Relaxed structures from a DFT study of Cu on Si's site at the Si core of the basal 90° Shockley partial in SiC (P63mc)

They can include metastable forms and reference structures, such as a clean host or a free molecule. Learned potentials proposed many of the starting structures, and made any amorphous part.

The defect in the dipole's cell (C448CuSi447, charge +3), relaxed in r2SCAN:
896
Lattice="19.5527 -20.1928 -1.5565 17.7566 20.1928 1.5522 0 0 12.3107" pbc="T T T"
Si 8.975 -2.384 -0.184
C 8.889 -5.502 -0.063
C 17.568 -17.965 -0.013
Si 19.37 -17.34 -0.008
C 19.449 -15.449 -0.01
Si 15.942 -14.788 -0.01
Si 21.243 -14.824 -0.011
C 15.968 -12.904 -0.011
C 21.281 -12.922 -0.012
Si 14.209 -12.267 -0.012
Si 19.512 -12.287 -0.011
Si 24.852 -12.315 -0.019
C 14.204 -10.399 -0.014
C 19.52 -10.396 -0.011
C 24.865 -10.4 -0.013
Si 12.43 -9.785 -0.016
Si 17.743 -9.765 -0.011
Si 23.084 -9.76 -0.011
Si 28.432 -9.769 -0.016
C 12.412 -7.914 -0.02
C 17.722 -7.873 -0.009
C 23.078 -7.844 -0.007
C 28.44 -7.832 -0.01
Si 8.883 -7.348 -0.037
Si 14.172 -7.279 -0.012
Si 19.49 -7.243 -0.007
Si 24.86 -7.207 -0.008
Si 30.232 -7.214 -0.013
C 14.132 -5.404 -0.007
C 19.44 -5.351 -0.004
C 24.837 -5.282 -0.003
C 30.254 -5.283 -0.013
Si 10.645 -4.884 -0.018
Si 5.407 -4.81 -0.021
Si 15.875 -4.748 -0.003
Si 21.202 -4.713 -0.004
Si 32.079 -4.698 -0.008
Si 26.627 -4.627 0.011
C 10.654 -3.054 -0.007
C 5.488 -2.925 -0.018
C 15.778 -2.857 0.006
C 21.096 -2.813 -0.003
C 32.15 -2.784 -0.009
C 26.59 -2.661 0.037
Si 13.99 -2.253 0.007
Si 3.788 -2.238 0.012
Si 19.269 -2.203 0.002
Si 24.692 -2.15 0.014
Si 30.368 -2.139 -0.016
C 13.791 -0.366 0.032
C 19.073 -0.315 0.007
C 24.443 -0.256 -0.002
C 35.993 -0.304 -0.002
C 30.616 -0.236 -0.011
C 4.05 -0.346 0.072
Si 5.932 0.243 0.124
Si 11.993 0.229 0.074
Cu 27.44 0.437 0.1
Si 9.407 0.205 1.203
C 8.071 -3.026 1.363
C 8.969 2.095 1.414
C 20.225 -17.98 1.534
C 22.116 -15.467 1.53
C 16.802 -15.432 1.527
Si 23.919 -14.853 1.523
Si 18.586 -14.806 1.528
C 13.326 -12.878 1.527
C 18.621 -12.912 1.527
C 23.952 -12.941 1.522
Si 16.858 -12.277 1.527
Si 22.178 -12.297 1.526
C 11.549 -10.408 1.523
C 16.859 -10.397 1.527
C 22.19 -10.395 1.528
C 27.539 -10.41 1.522
Si 9.773 -9.8 1.519
Si 15.086 -9.772 1.526
Si 20.408 -9.763 1.529
Si 25.76 -9.762 1.526
C 9.765 -7.94 1.509
C 15.064 -7.891 1.526
C 20.392 -7.862 1.531
C 25.761 -7.833 1.531
Si 11.53 -7.32 1.525
Si 16.825 -7.255 1.53
Si 22.167 -7.231 1.532
Si 27.546 -7.197 1.531
C 6.255 -5.454 1.515
C 11.51 -5.462 1.53
C 16.776 -5.37 1.535
C 22.123 -5.331 1.535
C 27.549 -5.262 1.539
Si 8.029 -4.874 1.457
Si 13.243 -4.785 1.531
Si 18.528 -4.728 1.536
Si 23.894 -4.688 1.534
Si 29.366 -4.652 1.536
C 2.884 -2.87 1.542
C 13.17 -2.895 1.545
C 18.42 -2.833 1.541
C 23.796 -2.782 1.534
C 29.416 -2.72 1.537
Si 6.371 -2.357 1.527
Si 11.397 -2.309 1.528
Si 16.613 -2.217 1.546
Si 21.949 -2.187 1.537
Si 33.111 -2.182 1.535
C 21.737 -0.295 1.533
C 33.346 -0.284 1.52
Si 19.906 0.331 1.542
Si 35.163 0.339 1.534
Si 25.01 0.526 1.54
C 19.74 2.22 1.544
Si 5.182 2.796 1.546
Si 10.754 2.756 1.517
Si 16.156 2.822 1.549
Si 21.473 2.874 1.544
Si 31.858 2.907 1.549
C 5.246 4.696 1.536
C 10.689 4.659 1.532
C 16.071 4.712 1.544
C 21.403 4.75 1.543
C 31.918 4.783 1.542
Si 7.056 5.305 1.509
Si 12.47 5.314 1.541
Si 17.837 5.357 1.544
Si 23.147 5.407 1.545
Si 28.428 5.463 1.545
C 7.076 7.228 1.527
C 12.444 7.226 1.542
C 17.799 7.251 1.543
C 23.122 7.28 1.541
C 28.425 7.321 1.538
Si 10.654 7.849 1.538
Si 16.012 7.87 1.544
Si 21.34 7.891 1.542
Si 26.652 7.923 1.54
C 10.657 9.772 1.542
C 16.007 9.765 1.544
C 21.33 9.765 1.541
C 26.644 9.778 1.534
Si 14.229 10.4 1.544
Si 19.557 10.398 1.543
Si 24.867 10.388 1.537
C 14.249 12.311 1.547
C 19.571 12.288 1.544
C 24.866 12.252 1.534
Si 16.04 12.928 1.547
Si 21.347 12.901 1.542
C 16.091 14.826 1.55
C 21.387 14.782 1.543
Si 27.602 -2.083 1.586
C 11.158 -0.42 1.595
C 1.337 -0.317 1.552
C 16.404 -0.331 1.564
Si 3.15 0.303 1.569
Si 14.575 0.285 1.587
Si 29.851 0.441 1.551
C 3.349 2.194 1.552
C 14.388 2.178 1.553
C 24.957 2.332 1.559
C 30.072 2.308 1.556
Si 26.698 2.952 1.592
C 26.674 4.821 1.556
Si 17.89 15.449 1.55
C 17.996 17.347 1.557
Si 16.25 17.992 1.555
C 6.743 -0.522 1.76
C 27.987 -0.18 1.812
C 8.276 -0.526 2.472
Si 8.808 -2.355 2.907
Si 8.882 -7.335 3.044
C 8.878 -5.477 3.02
C 30.761 -0.232 3.018
Si 7.942 2.717 2.973
C 7.954 4.641 3.027
C 17.568 -17.964 3.065
Si 19.367 -17.339 3.07
C 19.448 -15.448 3.067
Si 15.953 -14.775 3.067
Si 21.241 -14.823 3.067
C 15.976 -12.895 3.067
C 21.28 -12.921 3.065
Si 14.212 -12.268 3.067
Si 19.511 -12.287 3.067
Si 24.854 -12.317 3.059
C 14.206 -10.401 3.066
C 19.519 -10.396 3.068
C 24.866 -10.401 3.064
Si 12.433 -9.788 3.062
Si 17.742 -9.765 3.067
Si 23.083 -9.762 3.067
Si 28.432 -9.767 3.063
C 12.418 -7.924 3.058
C 17.721 -7.873 3.069
C 23.076 -7.847 3.07
C 28.44 -7.83 3.07
Si 14.174 -7.28 3.064
Si 19.489 -7.243 3.071
Si 24.856 -7.21 3.07
Si 30.232 -7.21 3.073
C 14.135 -5.405 3.066
C 19.439 -5.351 3.075
C 24.829 -5.291 3.073
C 30.253 -5.279 3.08
Si 5.408 -4.816 3.065
Si 10.618 -4.828 3.05
Si 15.875 -4.745 3.074
Si 21.201 -4.713 3.075
Si 32.082 -4.698 3.075
Si 26.615 -4.638 3.071
C 5.493 -2.939 3.074
C 10.576 -2.935 3.058
C 15.776 -2.852 3.082
C 21.094 -2.814 3.077
C 32.161 -2.793 3.079
C 26.556 -2.692 3.068
Si 3.782 -2.247 3.082
Si 13.982 -2.247 3.089
Si 19.269 -2.202 3.08
Si 24.674 -2.155 3.063
Si 30.393 -2.108 3.076
C 13.707 -0.365 3.143
C 3.967 -0.349 3.112
C 19.073 -0.315 3.079
C 24.4 -0.261 3.053
C 35.994 -0.303 3.078
Si 5.764 0.24 3.148
Si 0.503 0.322 3.096
Si 17.256 0.313 3.09
Si 22.525 0.368 3.074
Si 32.539 0.37 3.058
C 6.066 2.131 3.069
C 11.666 2.12 3.088
C 17.079 2.204 3.085
C 22.365 2.248 3.085
C 32.7 2.258 3.076
Si 2.487 2.831 3.094
Si 13.456 2.782 3.092
Si 18.828 2.846 3.082
Si 24.076 2.932 3.114
Si 34.486 2.875 3.078
Si 29.286 3.022 3.099
C 13.38 4.681 3.082
C 18.746 4.73 3.081
C 24.038 4.792 3.089
C 29.302 4.861 3.081
Si 9.759 5.276 3.066
Si 15.157 5.335 3.084
Si 20.498 5.378 3.081
Si 25.784 5.447 3.092
Si 31.075 5.449 3.082
C 9.758 7.207 3.076
C 15.123 7.239 3.083
C 20.465 7.263 3.08
C 25.773 7.309 3.078
Si 7.977 7.857 3.07
Si 13.333 7.858 3.082
Si 18.681 7.881 3.081
Si 23.993 7.909 3.078
Si 29.313 7.928 3.079
C 13.331 9.767 3.083
C 18.672 9.766 3.082
C 23.985 9.771 3.076
Si 11.553 10.414 3.082
Si 16.898 10.399 3.083
Si 22.21 10.394 3.079
C 11.566 12.344 3.086
C 16.917 12.298 3.084
C 22.217 12.272 3.08
Si 13.366 12.947 3.085
Si 18.699 12.918 3.084
Si 23.989 12.873 3.072
C 18.75 14.809 3.087
C 13.406 14.854 3.088
Si 20.538 15.428 3.085
Si 15.221 15.464 3.089
C 15.318 17.367 3.092
Si 18.908 17.979 3.096
Si 11.823 0.22 3.19
C 27.543 2.39 3.154
Si 27.843 0.583 3.499
Si 8.34 0.214 4.295
C 8.057 -3.005 4.497
Si 29.972 0.548 4.507
C 8.796 2.081 4.504
C 20.221 -17.979 4.61
Si 22.035 -17.36 4.612
C 22.115 -15.465 4.605
C 16.802 -15.433 4.606
Si 23.918 -14.852 4.598
Si 18.586 -14.807 4.607
C 13.322 -12.886 4.604
C 18.621 -12.913 4.606
C 23.951 -12.94 4.598
Si 16.858 -12.277 4.606
Si 22.178 -12.298 4.603
C 11.549 -10.406 4.601
C 16.859 -10.396 4.607
C 22.19 -10.396 4.606
C 27.538 -10.412 4.599
Si 9.773 -9.8 4.594
Si 15.085 -9.77 4.605
Si 20.409 -9.763 4.607
Si 25.759 -9.762 4.604
C 9.765 -7.942 4.582
C 15.063 -7.889 4.605
C 20.393 -7.861 4.609
C 25.759 -7.833 4.609
Si 11.529 -7.318 4.588
Si 16.825 -7.255 4.608
Si 22.168 -7.229 4.61
Si 27.542 -7.193 4.61
C 6.256 -5.46 4.597
C 11.508 -5.456 4.583
C 16.775 -5.37 4.612
C 22.126 -5.327 4.614
C 27.532 -5.249 4.618
Si 8.02 -4.865 4.556
Si 13.249 -4.795 4.605
Si 18.528 -4.727 4.614
Si 23.9 -4.682 4.616
Si 29.334 -4.616 4.61
C 2.885 -2.864 4.623
C 13.185 -2.916 4.616
C 18.42 -2.832 4.619
C 23.812 -2.77 4.617
C 29.325 -2.626 4.608
Si 11.416 -2.363 4.628
Si 6.375 -2.298 4.61
Si 16.615 -2.217 4.622
Si 21.951 -2.183 4.617
Si 33.124 -2.179 4.608
C 1.348 -0.317 4.646
C 16.419 -0.331 4.629
C 21.718 -0.296 4.609
C 33.348 -0.283 4.601
Si 14.601 0.288 4.644
Si 19.896 0.331 4.618
Si 35.155 0.339 4.615
Si 25.095 0.401 4.632
C 3.362 2.188 4.636
C 14.404 2.18 4.626
C 19.727 2.22 4.621
C 24.958 2.29 4.636
C 30.142 2.394 4.619
Si 10.685 2.683 4.601
Si 5.201 2.781 4.629
Si 16.164 2.825 4.624
Si 21.458 2.873 4.623
Si 31.899 2.946 4.618
C 10.656 4.618 4.612
C 5.253 4.686 4.617
C 16.076 4.714 4.621
C 21.397 4.752 4.619
C 26.66 4.848 4.636
C 31.939 4.812 4.617
Si 7.063 5.291 4.589
Si 12.453 5.294 4.618
Si 17.84 5.358 4.621
Si 23.136 5.424 4.619
Si 28.425 5.466 4.625
C 7.079 7.22 4.605
C 12.436 7.215 4.619
C 17.802 7.252 4.621
C 23.117 7.291 4.616
C 28.426 7.324 4.62
Si 10.652 7.85 4.615
Si 16.013 7.87 4.621
Si 21.337 7.895 4.619
Si 26.651 7.927 4.617
C 10.657 9.772 4.619
C 16.007 9.766 4.621
C 21.327 9.769 4.619
C 26.643 9.78 4.61
Si 14.229 10.402 4.621
Si 19.555 10.399 4.621
Si 24.867 10.392 4.614
C 14.25 12.312 4.623
C 19.57 12.288 4.622
C 24.866 12.258 4.61
Si 16.04 12.929 4.624
Si 21.345 12.901 4.62
C 16.092 14.826 4.626
C 21.386 14.78 4.622
Si 17.891 15.45 4.627
C 17.997 17.35 4.633
Si 16.251 17.992 4.632
Si 27.378 -2.085 4.657
C 6.592 -0.402 4.69
Si 3.176 0.298 4.67
Si 26.659 3.003 4.656
C 11.029 -0.533 4.839
C 26.845 -0.243 4.79
C 9.485 -0.553 5.514
Si 8.975 -2.384 5.971
C 17.566 -17.965 6.146
Si 19.369 -17.341 6.149
C 19.449 -15.45 6.147
Si 15.941 -14.789 6.142
Si 21.243 -14.824 6.146
C 15.968 -12.905 6.143
C 21.281 -12.922 6.144
Si 14.207 -12.27 6.142
Si 19.512 -12.288 6.145
Si 24.852 -12.315 6.136
C 14.203 -10.401 6.143
C 19.52 -10.396 6.146
C 24.864 -10.401 6.142
Si 12.43 -9.783 6.139
Si 17.743 -9.765 6.146
Si 23.083 -9.762 6.145
Si 28.433 -9.77 6.139
C 12.412 -7.914 6.136
C 17.721 -7.873 6.147
C 23.075 -7.848 6.148
C 28.441 -7.836 6.144
Si 8.882 -7.348 6.119
Si 14.172 -7.279 6.144
Si 19.489 -7.243 6.149
Si 24.855 -7.211 6.149
Si 30.234 -7.217 6.136
C 8.89 -5.502 6.092
C 14.132 -5.404 6.149
C 30.258 -5.292 6.131
Si 10.645 -4.884 6.137
Si 5.407 -4.81 6.135
Si 32.082 -4.699 6.142
C 10.654 -3.054 6.148
C 5.487 -2.925 6.138
C 32.159 -2.79 6.137
Si 30.384 -2.121 6.123
C 30.676 -0.224 6.081
Si 32.51 0.374 6.12
C 11.693 2.121 6.144
Si 7.953 2.721 6.092
Si 24.049 2.953 6.15
C 7.957 4.644 6.127
Si 9.759 5.279 6.146
Si 7.977 7.857 6.147
C 19.439 -5.35 6.152
C 24.828 -5.293 6.156
Si 15.876 -4.747 6.152
Si 21.2 -4.711 6.153
Si 26.614 -4.644 6.176
C 15.78 -2.856 6.161
C 21.092 -2.811 6.156
C 26.561 -2.704 6.222
Si 13.991 -2.253 6.162
Si 3.787 -2.237 6.168
Si 19.267 -2.2 6.159
Si 24.652 -2.132 6.182
C 13.793 -0.366 6.187
C 4.049 -0.345 6.228
C 19.069 -0.313 6.165
C 24.277 -0.254 6.156
C 35.984 -0.303 6.158
Si 11.995 0.229 6.229
Si 0.49 0.324 6.173
Si 17.246 0.313 6.173
Si 22.501 0.36 6.163
C 6.097 2.14 6.185
C 17.075 2.204 6.167
C 22.347 2.249 6.157
C 32.7 2.256 6.152
C 27.505 2.372 6.194
Si 13.469 2.794 6.156
Si 18.825 2.844 6.164
Si 34.487 2.873 6.157
Si 29.272 2.969 6.158
C 13.385 4.687 6.158
C 18.745 4.729 6.161
C 24.026 4.813 6.151
C 29.291 4.828 6.162
Si 15.161 5.338 6.159
Si 20.498 5.379 6.161
Si 31.066 5.436 6.155
Si 25.77 5.473 6.159
C 9.759 7.209 6.153
C 15.125 7.24 6.159
C 20.466 7.264 6.159
C 25.767 7.326 6.156
Si 13.334 7.857 6.157
Si 18.681 7.881 6.16
Si 23.989 7.916 6.156
Si 29.313 7.932 6.156
C 13.333 9.765 6.158
C 18.672 9.766 6.16
C 23.982 9.776 6.154
Si 11.555 10.409 6.157
Si 16.897 10.399 6.161
Si 22.208 10.396 6.157
C 11.572 12.333 6.16
C 16.917 12.299 6.162
C 22.215 12.273 6.157
Si 13.368 12.944 6.162
Si 18.699 12.92 6.162
Si 23.989 12.87 6.152
C 13.412 14.849 6.164
C 18.75 14.81 6.165
Si 20.538 15.431 6.164
Si 15.223 15.463 6.165
C 15.325 17.365 6.169
Si 18.909 17.98 6.177
Si 5.931 0.243 6.28
Si 27.208 0.562 6.422
Si 9.407 0.205 7.358
C 8.071 -3.026 7.518
Si 8.029 -4.874 7.612
Si 29.946 0.407 7.642
Si 25.071 0.567 7.636
C 8.969 2.095 7.569
C 20.223 -17.981 7.691
C 22.115 -15.467 7.686
C 16.797 -15.434 7.682
Si 23.919 -14.854 7.678
Si 18.584 -14.807 7.683
C 13.321 -12.889 7.681
C 18.619 -12.913 7.683
C 23.951 -12.941 7.678
Si 16.856 -12.28 7.682
Si 22.178 -12.298 7.682
C 11.549 -10.407 7.679
C 16.858 -10.399 7.683
C 22.19 -10.396 7.684
C 27.539 -10.412 7.677
Si 9.773 -9.8 7.676
Si 15.085 -9.773 7.681
Si 20.408 -9.764 7.685
Si 25.76 -9.764 7.681
C 9.765 -7.94 7.665
C 15.064 -7.892 7.682
C 20.392 -7.862 7.687
C 25.761 -7.836 7.686
Si 11.53 -7.32 7.681
Si 16.825 -7.255 7.686
Si 22.166 -7.231 7.688
Si 27.548 -7.205 7.687
C 6.255 -5.454 7.671
C 11.51 -5.462 7.685
C 16.775 -5.37 7.69
C 22.121 -5.331 7.692
C 27.557 -5.275 7.693
Si 13.243 -4.784 7.687
Si 18.528 -4.727 7.692
Si 23.891 -4.685 7.693
Si 29.385 -4.678 7.685
C 2.882 -2.87 7.698
C 13.171 -2.895 7.7
C 18.421 -2.831 7.699
C 23.784 -2.781 7.702
C 29.455 -2.771 7.683
Si 6.371 -2.357 7.682
Si 11.397 -2.309 7.683
Si 16.613 -2.216 7.704
Si 21.941 -2.179 7.7
Si 33.107 -2.185 7.684
Si 27.664 -2.14 7.7
C 1.334 -0.317 7.709
C 16.407 -0.33 7.723
C 21.709 -0.292 7.708
C 28.22 -0.273 7.688
C 33.312 -0.283 7.68
Si 3.149 0.303 7.725
Si 14.576 0.286 7.744
Si 19.9 0.331 7.708
Si 35.148 0.34 7.694
C 3.348 2.193 7.708
C 14.389 2.178 7.709
C 19.731 2.221 7.703
C 30.086 2.284 7.688
C 24.904 2.409 7.696
Si 5.181 2.795 7.701
Si 10.755 2.756 7.672
Si 16.157 2.822 7.706
Si 21.463 2.873 7.701
Si 31.865 2.905 7.685
Si 26.634 3.056 7.69
C 5.246 4.696 7.692
C 10.689 4.659 7.688
C 16.072 4.712 7.701
C 21.399 4.752 7.701
C 31.917 4.78 7.693
C 26.658 4.881 7.701
Si 7.056 5.304 7.665
Si 12.47 5.314 7.696
Si 17.838 5.357 7.7
Si 23.14 5.418 7.7
Si 28.426 5.473 7.692
C 7.076 7.228 7.682
C 12.445 7.226 7.697
C 17.801 7.251 7.699
C 23.119 7.289 7.698
C 28.427 7.327 7.695
Si 10.655 7.849 7.693
Si 16.012 7.87 7.699
Si 21.338 7.894 7.698
Si 26.651 7.929 7.695
C 10.658 9.771 7.696
C 16.007 9.765 7.699
C 21.328 9.768 7.697
C 26.644 9.782 7.69
Si 14.229 10.4 7.699
Si 19.556 10.399 7.699
Si 24.865 10.39 7.693
C 14.249 12.31 7.701
C 19.57 12.289 7.7
C 24.865 12.253 7.689
Si 16.039 12.928 7.702
Si 21.346 12.902 7.697
C 16.091 14.825 7.705
C 21.387 14.783 7.699
Si 17.889 15.45 7.705
C 17.995 17.348 7.712
Si 16.248 17.992 7.709
C 11.159 -0.42 7.75
C 6.743 -0.522 7.915
C 8.277 -0.526 8.627
Si 8.808 -2.355 9.062
Si 27.442 0.582 9.077
Si 7.942 2.718 9.128
C 17.561 -17.965 9.223
Si 19.365 -17.34 9.226
C 19.446 -15.449 9.223
Si 15.947 -14.784 9.221
Si 21.241 -14.823 9.222
C 15.969 -12.903 9.222
C 21.279 -12.921 9.221
Si 14.207 -12.273 9.22
Si 19.511 -12.288 9.222
Si 24.854 -12.317 9.214
C 14.205 -10.405 9.22
C 19.519 -10.396 9.223
C 24.866 -10.402 9.22
Si 12.433 -9.789 9.218
Si 17.742 -9.766 9.223
Si 23.084 -9.761 9.222
Si 28.433 -9.77 9.219
C 12.419 -7.925 9.214
C 17.721 -7.874 9.225
C 23.077 -7.846 9.225
C 28.441 -7.836 9.227
Si 8.882 -7.335 9.2
Si 14.174 -7.28 9.219
Si 19.489 -7.243 9.226
Si 24.858 -7.21 9.225
Si 30.235 -7.22 9.229
C 8.878 -5.478 9.175
C 14.135 -5.405 9.221
C 19.439 -5.351 9.231
C 24.835 -5.289 9.227
C 30.261 -5.297 9.237
Si 5.408 -4.816 9.22
Si 10.618 -4.828 9.205
Si 15.875 -4.745 9.229
Si 21.201 -4.712 9.232
Si 32.084 -4.705 9.229
Si 26.624 -4.642 9.219
C 5.493 -2.939 9.229
C 10.576 -2.935 9.213
C 15.775 -2.852 9.238
C 21.093 -2.813 9.24
C 32.164 -2.795 9.234
C 26.587 -2.687 9.199
Si 3.782 -2.247 9.237
Si 13.981 -2.247 9.244
Si 19.269 -2.201 9.24
Si 30.389 -2.154 9.233
Si 24.687 -2.129 9.207
C 19.074 -0.315 9.247
C 35.985 -0.302 9.236
C 24.407 -0.235 9.212
C 30.674 -0.248 9.226
Si 22.557 0.367 9.228
Si 32.54 0.379 9.229
C 6.066 2.131 9.224
C 11.666 2.12 9.244
C 17.08 2.204 9.244
C 22.361 2.25 9.242
C 32.688 2.257 9.232
C 27.5 2.391 9.209
Si 2.486 2.83 9.25
Si 13.456 2.782 9.248
Si 18.829 2.846 9.241
Si 34.485 2.876 9.233
Si 24.061 2.953 9.246
Si 29.268 2.979 9.202
C 7.954 4.641 9.182
C 13.38 4.681 9.238
C 18.747 4.73 9.24
C 24.031 4.811 9.25
C 29.291 4.826 9.228
Si 9.759 5.276 9.221
Si 15.158 5.335 9.24
Si 20.5 5.379 9.239
Si 31.065 5.435 9.228
Si 25.775 5.464 9.244
C 9.758 7.207 9.231
C 15.124 7.238 9.238
C 20.466 7.263 9.238
C 25.77 7.319 9.239
Si 7.978 7.857 9.225
Si 13.333 7.858 9.238
Si 18.682 7.881 9.238
Si 23.99 7.913 9.238
Si 29.312 7.929 9.232
C 13.332 9.767 9.239
C 18.672 9.766 9.237
C 23.983 9.773 9.233
Si 11.553 10.412 9.236
Si 16.897 10.399 9.238
Si 22.209 10.395 9.235
C 11.567 12.34 9.239
C 16.916 12.299 9.24
C 22.216 12.273 9.235
Si 13.366 12.945 9.24
Si 18.698 12.919 9.24
Si 23.989 12.873 9.228
C 18.749 14.809 9.243
C 13.407 14.852 9.241
Si 20.537 15.429 9.241
Si 15.22 15.464 9.243
C 15.315 17.368 9.247
C 13.706 -0.365 9.299
C 3.967 -0.35 9.267
Si 5.765 0.24 9.303
Si 11.823 0.22 9.345
Si 0.5 0.322 9.252
Si 17.257 0.313 9.253
Si 18.906 17.979 9.252
Si 8.34 0.214 10.45
C 27.066 -0.198 10.631
C 9.766 -7.943 10.738
Si 11.529 -7.318 10.744
C 11.508 -5.456 10.738
Si 8.02 -4.865 10.711
C 8.057 -3.005 10.652
C 8.796 2.081 10.659
Si 7.063 5.291 10.744
C 20.222 -17.979 10.764
Si 22.036 -17.359 10.767
C 22.115 -15.465 10.76
C 16.796 -15.435 10.761
Si 23.919 -14.852 10.753
Si 18.584 -14.807 10.762
C 13.321 -12.888 10.76
C 18.619 -12.914 10.761
C 23.951 -12.94 10.753
Si 16.856 -12.279 10.761
Si 22.178 -12.297 10.759
C 11.549 -10.41 10.756
C 16.858 -10.398 10.761
C 22.19 -10.395 10.761
C 27.538 -10.412 10.755
Si 9.773 -9.802 10.751
Si 15.085 -9.771 10.759
Si 20.409 -9.762 10.762
Si 25.76 -9.762 10.759
C 15.063 -7.89 10.759
C 20.395 -7.86 10.764
C 25.761 -7.833 10.764
Si 16.824 -7.255 10.763
Si 22.171 -7.228 10.765
Si 27.543 -7.195 10.764
C 6.256 -5.461 10.752
C 16.774 -5.371 10.767
C 22.131 -5.324 10.768
C 27.537 -5.25 10.77
Si 13.249 -4.796 10.761
Si 18.527 -4.728 10.77
Si 23.906 -4.677 10.766
Si 29.342 -4.634 10.763
C 2.885 -2.864 10.778
C 13.184 -2.917 10.772
C 18.418 -2.834 10.776
C 23.828 -2.762 10.768
C 29.347 -2.659 10.761
Si 11.416 -2.363 10.784
Si 6.375 -2.298 10.765
Si 16.613 -2.218 10.778
Si 21.963 -2.185 10.772
Si 33.117 -2.184 10.769
Si 27.453 -2.082 10.762
C 6.592 -0.402 10.845
C 1.35 -0.317 10.799
C 16.416 -0.332 10.786
C 21.754 -0.296 10.774
C 33.327 -0.282 10.771
Si 3.177 0.298 10.824
Si 14.6 0.288 10.8
Si 19.911 0.332 10.781
Si 35.154 0.339 10.776
Si 25.211 0.432 10.755
Si 30.115 0.54 10.753
C 3.363 2.188 10.791
C 14.404 2.18 10.782
C 19.737 2.22 10.782
C 24.971 2.296 10.766
C 30.083 2.345 10.764
Si 10.685 2.683 10.756
Si 5.202 2.781 10.785
Si 16.164 2.826 10.781
Si 21.469 2.872 10.778
Si 31.888 2.935 10.769
Si 26.671 2.979 10.78
C 10.656 4.618 10.767
C 5.253 4.686 10.772
C 16.076 4.714 10.778
C 21.401 4.751 10.78
C 26.67 4.835 10.778
C 31.92 4.795 10.772
Si 12.453 5.294 10.773
Si 17.84 5.359 10.777
Si 23.141 5.421 10.782
Si 28.428 5.455 10.773
C 7.079 7.22 10.76
C 12.436 7.215 10.774
C 17.801 7.252 10.777
C 23.119 7.289 10.779
C 28.428 7.315 10.771
Si 10.653 7.85 10.771
Si 16.013 7.87 10.776
Si 21.338 7.894 10.777
Si 26.653 7.922 10.775
C 10.658 9.771 10.774
C 16.007 9.766 10.777
C 21.328 9.768 10.775
C 26.644 9.776 10.768
Si 14.229 10.402 10.777
Si 19.556 10.398 10.776
Si 24.868 10.39 10.77
C 14.249 12.312 10.779
C 19.57 12.288 10.778
C 24.867 12.257 10.766
Si 16.039 12.929 10.779
Si 21.345 12.9 10.775
C 16.09 14.827 10.782
C 21.386 14.78 10.777
Si 17.89 15.451 10.783
C 17.994 17.351 10.79
Si 16.247 17.992 10.787
C 11.028 -0.533 10.994
C 9.485 -0.553 11.669
Si 7.954 2.721 12.247
Si 0.495 0.323 12.325
Si 17.247 0.312 12.328
Si 22.547 0.37 12.31
Si 32.526 0.379 12.311
C 6.097 2.14 12.34
C 11.693 2.121 12.3
C 17.077 2.203 12.322
C 22.378 2.248 12.317
C 32.679 2.258 12.311
C 27.518 2.414 12.333
Si 13.468 2.794 12.311
Si 18.828 2.844 12.319
Si 24.09 2.931 12.3
Si 34.482 2.875 12.315
Si 29.269 2.968 12.334
C 7.957 4.644 12.282
C 13.384 4.687 12.313
C 18.746 4.729 12.317
C 24.044 4.789 12.315
C 29.293 4.829 12.314
Si 9.759 5.28 12.301
Si 15.16 5.338 12.314
Si 20.499 5.378 12.316
Si 25.791 5.44 12.323
Si 31.069 5.435 12.316
C 9.759 7.209 12.308
C 15.125 7.24 12.314
C 20.465 7.262 12.315
C 25.775 7.303 12.315
Si 7.977 7.857 12.302
Si 13.334 7.857 12.312
Si 18.681 7.881 12.316
Si 23.995 7.907 12.315
Si 29.312 7.926 12.311
C 13.333 9.765 12.314
C 18.672 9.766 12.315
C 23.986 9.769 12.31
Si 11.555 10.409 12.315
Si 16.897 10.399 12.316
Si 22.21 10.393 12.313
C 11.572 12.333 12.32
C 16.917 12.299 12.318
C 22.217 12.27 12.313
Si 13.368 12.944 12.32
Si 18.699 12.919 12.317
Si 23.99 12.869 12.307
C 18.75 14.81 12.32
C 13.411 14.851 12.323
Si 20.538 15.431 12.319
Si 15.222 15.463 12.323
C 15.32 17.367 12.327
Si 18.909 17.979 12.332
